Relaxed structures from a DFT study of WCl5 adsorbed on amorphous SiO2 with 4.1 OH per nm²

They can include metastable forms and reference structures, such as a clean host or a free molecule. Learned potentials proposed many of the starting structures, and made any amorphous part.

A slab (Cl5H12O60Si29W, net moment 1 μB), relaxed in r2SCAN+rVV10 with the first 34 atoms held:
107
Lattice="12.0481 0 0 -0.1842 12.0409 0 0 0 32" pbc="T T F"
H 6.495 8.504 5
H 1.397 2.37 5.221
H 5.891 4.253 5.189
H 11.44 11.547 5.236
O 0.269 11.591 5.618
O 0.771 2.226 5.933
O 8.161 3.645 6.092
H 10.633 4.226 6.212
Si 6.606 3.958 6.436
Si 6.571 8.685 6.449
Si 0.771 0.764 6.654
O 7.192 10.182 6.744
H 2.94 4.14 6.884
Si 9.444 3.98 7.027
O 5.941 2.668 7.147
O 7.549 7.546 7.092
O 5.076 8.57 7.086
O 2.237 0.405 7.21
O 6.488 5.182 7.481
O 9.145 0.083 7.704
O 11.695 0.874 7.784
O 9.067 5.368 7.81
O 3.884 10.753 7.875
O 9.703 2.679 7.951
Si 7.654 6.183 7.968
Si 7.948 10.878 8
Si 3.326 0.06 8.346
Si 10.2 1.178 8.301
Si 4.285 9.267 8.312
O 8.806 9.659 8.647
O 2.967 8.441 8.835
O 6.863 11.426 9.101
O 5.329 9.28 9.562
O 2.308 11.819 9.685
Si 3.008 4.295 8.331
O 2.999 5.891 8.464
O 4.473 1.165 8.662
Si 5.362 2.519 8.666
O 4.38 3.75 8.986
O 1.804 3.587 9.156
O 7.307 6.431 9.527
Si 2.848 7.021 9.576
O 6.532 2.644 9.801
O 10.34 1.089 9.903
Si 9.202 9.474 10.214
O 1.41 6.792 10.294
O 10.691 9.986 10.495
O 11.73 3.265 10.553
O 4.138 7.028 10.575
Si 1.299 3.305 10.673
O 8.995 7.962 10.715
Si 7.104 11.484 10.706
O 9.05 3.171 10.801
Si 10.461 2.345 10.93
Si 4.959 8.402 10.913
O 7.935 0.868 11.04
Si 7.606 2.444 10.999
Si 7.648 7.087 10.954
Si 2.017 0.279 11.144
O 8.193 10.371 11.102
O 1.954 1.912 11.219
O 0.344 11.773 11.366
O 6.405 7.995 11.501
O 1.694 4.568 11.644
O 5.873 11.296 11.738
Si 1.181 6.115 11.757
Si 11.44 10.562 11.807
O 3.963 9.254 11.85
O 7.936 6.013 12.12
O 0.243 9.297 12.346
O 2.775 11.623 12.268
O 10.752 1.798 12.41
O 11.713 6.139 12.354
O 7.107 2.771 12.515
O 1.964 7.16 12.738
O 10.39 11.208 12.88
Si 3.368 10.274 12.961
Si 1.176 8.453 13.373
Si 5.956 11.245 13.391
Si 10.325 0.671 13.491
H 8.024 10.389 13.565
Si 8.277 6.347 13.679
O 9.701 7.134 13.729
O 8.75 0.955 13.751
Si 7.381 1.808 13.807
Si 11.215 6.604 13.847
O 6.217 0.718 13.941
O 2.282 9.499 13.887
O 7.129 10.239 13.889
O 4.572 10.661 13.947
H 7.004 8.123 14.245
O 8.497 4.912 14.438
O 7.125 7.179 14.419
O 0.142 7.774 14.432
O 11.179 0.766 14.843
O 11.197 5.312 14.84
H 7.691 3.725 14.885
H 9.357 4.825 14.895
O 7.335 2.798 15.121
H 10.876 1.371 15.536
H 11.766 5.266 15.611
Cl 8.034 0.299 16.735
Cl 9.828 2.988 16.897
Cl 5.271 2.079 17.343
W 7.521 2.46 17.301
Cl 7.157 4.719 17.364
Cl 7.801 2.118 19.497

A slab (Cl5H12O60Si29W, net moment 1 μB), relaxed in r2SCAN+rVV10 with the first 34 atoms held:
107
Lattice="12.0481 0 0 -0.1842 12.0409 0 0 0 32" pbc="T T F"
H 6.495 8.504 5
H 1.397 2.37 5.221
H 5.891 4.253 5.189
H 11.44 11.547 5.236
O 0.269 11.591 5.618
O 0.771 2.226 5.933
O 8.161 3.645 6.092
H 10.633 4.226 6.212
Si 6.606 3.958 6.436
Si 6.571 8.685 6.449
Si 0.771 0.764 6.654
O 7.192 10.182 6.744
H 2.94 4.14 6.884
Si 9.444 3.98 7.027
O 5.941 2.668 7.147
O 7.549 7.546 7.092
O 5.076 8.57 7.086
O 2.237 0.405 7.21
O 6.488 5.182 7.481
O 9.145 0.083 7.704
O 11.695 0.874 7.784
O 9.067 5.368 7.81
O 3.884 10.753 7.875
O 9.703 2.679 7.951
Si 7.654 6.183 7.968
Si 7.948 10.878 8
Si 3.326 0.06 8.346
Si 10.2 1.178 8.301
Si 4.285 9.267 8.312
O 8.806 9.659 8.647
O 2.967 8.441 8.835
O 6.863 11.426 9.101
O 5.329 9.28 9.562
O 2.308 11.819 9.685
Si 3.01 4.296 8.331
O 3.002 5.892 8.463
O 4.473 1.165 8.662
Si 5.363 2.519 8.666
O 4.382 3.75 8.986
O 1.806 3.589 9.157
O 7.31 6.427 9.529
Si 2.849 7.021 9.576
O 6.534 2.642 9.799
O 10.341 1.088 9.903
Si 9.203 9.473 10.213
O 1.41 6.789 10.292
O 10.693 9.984 10.492
O 11.732 3.265 10.553
O 4.137 7.028 10.575
Si 1.3 3.306 10.674
O 8.996 7.96 10.715
Si 7.106 11.482 10.707
O 9.053 3.17 10.796
Si 10.464 2.345 10.928
Si 4.959 8.402 10.913
O 7.935 0.867 11.043
Si 7.61 2.443 10.995
Si 7.649 7.086 10.957
Si 2.017 0.28 11.144
O 8.194 10.371 11.101
O 1.955 1.912 11.22
O 0.344 11.773 11.367
O 6.405 7.997 11.497
O 1.693 4.569 11.647
O 5.873 11.294 11.738
Si 1.181 6.116 11.757
O 3.963 9.255 11.85
Si 11.439 10.561 11.804
O 7.931 6.02 12.133
O 0.241 9.298 12.348
O 2.776 11.624 12.268
O 10.754 1.799 12.41
O 11.716 6.139 12.359
O 7.116 2.777 12.512
O 1.967 7.163 12.735
O 10.384 11.209 12.872
Si 3.369 10.275 12.96
Si 1.176 8.453 13.372
Si 5.956 11.248 13.39
Si 10.327 0.67 13.489
H 8.034 10.419 13.613
Si 8.26 6.38 13.69
O 9.7 7.137 13.736
O 8.756 0.962 13.764
Si 7.386 1.813 13.803
O 6.221 0.724 13.931
Si 11.21 6.604 13.852
O 2.281 9.501 13.885
O 7.128 10.242 13.891
O 4.572 10.665 13.946
H 7.021 8.194 14.224
O 7.119 7.248 14.401
O 0.147 7.771 14.431
O 8.443 4.956 14.483
O 11.193 0.759 14.836
H 7.655 3.751 14.889
O 11.164 5.33 14.864
H 9.284 4.87 14.97
O 7.322 2.81 15.112
H 11.865 5.166 15.497
H 10.853 1.3 15.561
Cl 7.948 0.243 16.788
Cl 9.732 2.968 16.826
Cl 5.25 1.965 17.106
W 7.46 2.461 17.278
Cl 6.955 4.704 17.459
Cl 7.797 2.227 19.471

A slab (Cl5H12O60Si29W, net moment 1 μB), relaxed in r2SCAN+rVV10 with the first 34 atoms held:
107
Lattice="12.0481 0 0 -0.1842 12.0409 0 0 0 32" pbc="T T F"
H 6.495 8.504 5
H 1.397 2.37 5.221
H 5.891 4.253 5.189
H 11.44 11.547 5.236
O 0.269 11.591 5.618
O 0.771 2.226 5.933
O 8.161 3.645 6.092
H 10.633 4.226 6.212
Si 6.606 3.958 6.436
Si 6.571 8.685 6.449
Si 0.771 0.764 6.654
O 7.192 10.182 6.744
H 2.94 4.14 6.884
Si 9.444 3.98 7.027
O 5.941 2.668 7.147
O 7.549 7.546 7.092
O 5.076 8.57 7.086
O 2.237 0.405 7.21
O 6.488 5.182 7.481
O 9.145 0.083 7.704
O 11.695 0.874 7.784
O 9.067 5.368 7.81
O 3.884 10.753 7.875
O 9.703 2.679 7.951
Si 7.654 6.183 7.968
Si 7.948 10.878 8
Si 3.326 0.06 8.346
Si 10.2 1.178 8.301
Si 4.285 9.267 8.312
O 8.806 9.659 8.647
O 2.967 8.441 8.835
O 6.863 11.426 9.101
O 5.329 9.28 9.562
O 2.308 11.819 9.685
Si 3.015 4.301 8.331
O 3.007 5.895 8.469
O 4.469 1.166 8.657
Si 5.36 2.516 8.663
O 4.387 3.752 8.987
O 1.81 3.603 9.159
O 7.324 6.439 9.528
Si 2.845 7.027 9.579
O 6.53 2.616 9.795
O 10.347 1.09 9.899
Si 9.173 9.467 10.223
O 1.401 6.804 10.288
O 11.723 3.289 10.522
O 10.65 10.008 10.501
O 4.127 7.043 10.582
O 9.046 3.171 10.734
Si 1.289 3.321 10.669
Si 7.086 11.501 10.705
O 9 7.957 10.757
Si 10.459 2.365 10.904
Si 4.971 8.402 10.924
Si 7.616 2.439 10.983
Si 7.664 7.058 10.975
Si 1.995 0.291 11.132
O 7.962 0.863 11.054
O 8.127 10.336 11.107
O 1.943 1.926 11.213
O 0.31 11.809 11.327
O 6.412 7.955 11.507
O 1.659 4.586 11.651
Si 1.145 6.136 11.748
O 5.822 11.374 11.704
Si 11.418 10.6 11.793
O 4.005 9.263 11.886
O 7.961 5.919 12.075
O 11.673 6.178 12.341
O 0.25 9.353 12.323
O 2.729 11.613 12.257
O 10.776 1.815 12.377
O 7.129 2.807 12.488
O 1.916 7.177 12.746
O 10.37 11.233 12.875
Si 3.368 10.295 12.968
Cl 4.816 5.299 13.118
H 7.75 10.098 13.159
Si 1.141 8.486 13.364
Si 5.932 11.376 13.36
Si 10.332 0.712 13.462
O 9.392 4.136 13.469
Si 8.597 5.552 13.506
O 8.794 1.045 13.816
Si 7.425 1.892 13.819
O 7.219 10.534 13.833
O 6.208 0.841 13.924
Si 11.264 6.525 13.902
O 2.276 9.506 13.886
O 4.548 10.789 13.935
H 10.181 4.066 14.026
O 9.652 6.709 13.962
O 0.047 7.842 14.395
O 7.382 5.288 14.61
O 11.29 0.951 14.742
Cl 6.032 7.976 14.68
H 7.468 4.312 14.904
O 11.589 5.249 14.862
O 7.382 2.824 15.164
H 0.43 5.111 15.2
W 5.328 5.888 15.246
H 11.23 0.361 15.494
H 6.507 2.813 15.611
Cl 3.268 6.633 15.843
Cl 4.626 3.684 15.905
Cl 6.347 6.016 17.277

A slab (Cl5H12O60Si29W, net moment 1 μB), relaxed in r2SCAN+rVV10 with the first 34 atoms held:
107
Lattice="12.0481 0 0 -0.1842 12.0409 0 0 0 32" pbc="T T F"
H 6.495 8.504 5
H 1.397 2.37 5.221
H 5.891 4.253 5.189
H 11.44 11.547 5.236
O 0.269 11.591 5.618
O 0.771 2.226 5.933
O 8.161 3.645 6.092
H 10.633 4.226 6.212
Si 6.606 3.958 6.436
Si 6.571 8.685 6.449
Si 0.771 0.764 6.654
O 7.192 10.182 6.744
H 2.94 4.14 6.884
Si 9.444 3.98 7.027
O 5.941 2.668 7.147
O 7.549 7.546 7.092
O 5.076 8.57 7.086
O 2.237 0.405 7.21
O 6.488 5.182 7.481
O 9.145 0.083 7.704
O 11.695 0.874 7.784
O 9.067 5.368 7.81
O 3.884 10.753 7.875
O 9.703 2.679 7.951
Si 7.654 6.183 7.968
Si 7.948 10.878 8
Si 3.326 0.06 8.346
Si 10.2 1.178 8.301
Si 4.285 9.267 8.312
O 8.806 9.659 8.647
O 2.967 8.441 8.835
O 6.863 11.426 9.101
O 5.329 9.28 9.562
O 2.308 11.819 9.685
Si 3.012 4.289 8.329
O 2.992 5.884 8.473
O 4.47 1.165 8.659
Si 5.365 2.515 8.669
O 4.385 3.749 8.99
O 1.805 3.566 9.136
O 7.315 6.418 9.534
Si 2.841 7.024 9.575
O 6.527 2.617 9.812
O 10.349 1.094 9.902
Si 9.197 9.467 10.214
O 1.393 6.82 10.279
O 11.726 3.28 10.54
O 10.683 9.988 10.499
O 4.128 7.027 10.579
Si 1.294 3.307 10.654
O 8.997 7.954 10.714
Si 7.107 11.485 10.705
O 9.04 3.179 10.769
Si 10.451 2.365 10.912
Si 4.957 8.401 10.911
O 7.963 0.855 11.048
Si 7.61 2.429 11.009
Si 7.652 7.078 10.964
Si 2.006 0.281 11.142
O 8.175 10.353 11.101
O 1.946 1.917 11.214
O 0.328 11.786 11.372
O 6.401 7.988 11.493
O 1.694 4.59 11.598
Si 1.167 6.13 11.734
O 5.862 11.311 11.723
O 3.964 9.255 11.849
Si 11.419 10.576 11.812
O 7.933 6.034 12.16
O 11.706 6.144 12.341
O 2.76 11.621 12.268
O 10.726 1.84 12.405
O 0.23 9.322 12.364
O 7.133 2.76 12.52
O 1.957 7.166 12.722
O 10.337 11.224 12.858
Si 3.367 10.276 12.958
Si 1.166 8.456 13.37
Si 5.959 11.263 13.374
Si 10.326 0.695 13.475
Cl 4.457 4.67 13.456
H 8.023 10.393 13.517
Si 8.243 6.426 13.721
Si 11.195 6.599 13.839
O 9.697 7.167 13.752
O 6.25 0.715 13.94
O 8.784 0.998 13.855
Si 7.39 1.857 13.877
O 2.286 9.491 13.886
O 7.133 10.242 13.856
O 4.574 10.676 13.936
H 7.017 8.284 14.149
O 7.101 7.344 14.371
O 0.138 7.763 14.419
Cl 1.694 3.314 14.588
O 8.379 5.062 14.6
O 11.312 0.742 14.751
O 11.133 5.309 14.831
H 11.933 4.771 14.939
H 9.288 4.901 14.905
H 11.65 1.583 15.065
H 7.516 3.698 15.083
O 7.213 2.772 15.174
W 3.651 4.334 15.489
Cl 2.282 5.92 16.296
Cl 5.412 5.36 16.495
Cl 3.985 2.48 16.665

A slab (Cl5H12O60Si29W, net moment 1 μB), relaxed in r2SCAN+rVV10 with the first 34 atoms held:
107
Lattice="12.0481 0 0 -0.1842 12.0409 0 0 0 32" pbc="T T F"
H 6.495 8.504 5
H 1.397 2.37 5.221
H 5.891 4.253 5.189
H 11.44 11.547 5.236
O 0.269 11.591 5.618
O 0.771 2.226 5.933
O 8.161 3.645 6.092
H 10.633 4.226 6.212
Si 6.606 3.958 6.436
Si 6.571 8.685 6.449
Si 0.771 0.764 6.654
O 7.192 10.182 6.744
H 2.94 4.14 6.884
Si 9.444 3.98 7.027
O 5.941 2.668 7.147
O 7.549 7.546 7.092
O 5.076 8.57 7.086
O 2.237 0.405 7.21
O 6.488 5.182 7.481
O 9.145 0.083 7.704
O 11.695 0.874 7.784
O 9.067 5.368 7.81
O 3.884 10.753 7.875
O 9.703 2.679 7.951
Si 7.654 6.183 7.968
Si 7.948 10.878 8
Si 3.326 0.06 8.346
Si 10.2 1.178 8.301
Si 4.285 9.267 8.312
O 8.806 9.659 8.647
O 2.967 8.441 8.835
O 6.863 11.426 9.101
O 5.329 9.28 9.562
O 2.308 11.819 9.685
Si 3.016 4.3 8.329
O 3.022 5.895 8.455
O 4.472 1.164 8.66
Si 5.359 2.517 8.661
O 4.387 3.751 8.987
O 1.815 3.591 9.154
O 7.33 6.406 9.541
Si 2.847 7.02 9.572
O 6.534 2.624 9.792
O 10.341 1.088 9.902
Si 9.193 9.469 10.218
O 1.401 6.785 10.261
O 11.737 3.267 10.53
O 10.679 9.991 10.502
O 4.13 7.031 10.579
O 9.054 3.187 10.746
Si 1.305 3.316 10.671
O 8.993 7.958 10.726
Si 7.104 11.491 10.704
Si 10.462 2.366 10.899
Si 4.957 8.401 10.914
Si 7.625 2.445 10.969
Si 7.652 7.074 10.972
Si 2.006 0.282 11.142
O 7.956 0.868 11.055
O 8.176 10.365 11.103
O 1.953 1.916 11.216
O 0.322 11.794 11.361
O 6.406 7.993 11.483
O 1.678 4.582 11.636
Si 1.15 6.129 11.733
O 5.859 11.342 11.726
Si 11.433 10.571 11.807
O 3.983 9.265 11.862
O 7.926 6.042 12.188
O 11.675 6.188 12.287
O 2.749 11.611 12.268
O 10.71 1.835 12.397
O 0.237 9.331 12.373
O 7.161 2.795 12.493
O 1.947 7.174 12.702
O 10.359 11.231 12.865
Si 3.356 10.27 12.968
Si 1.156 8.44 13.384
Si 5.937 11.297 13.376
Si 10.341 0.697 13.468
H 8.029 10.491 13.537
Si 8.207 6.499 13.735
O 8.786 0.965 13.849
Si 7.424 1.837 13.781
Si 11.23 6.521 13.845
O 9.713 7.076 13.829
O 6.243 0.768 13.933
O 2.283 9.48 13.89
O 7.14 10.32 13.87
O 4.561 10.711 13.94
H 7.12 8.477 14.144
O 7.136 7.524 14.324
O 0.124 7.744 14.416
O 11.414 5.138 14.63
O 8.129 5.154 14.686
H 7.634 3.943 14.791
O 7.393 2.899 15.043
Cl 11.489 0.9 15.103
H 11.47 5.057 15.594
H 8.537 5.313 15.587
H 7.96 2.687 15.927
O 8.803 2.592 16.989
Cl 9.331 5.619 17.373
Cl 11.98 3.81 17.45
W 9.82 3.36 18.147
Cl 10.657 1.504 19.211
Cl 8.773 3.971 20.066
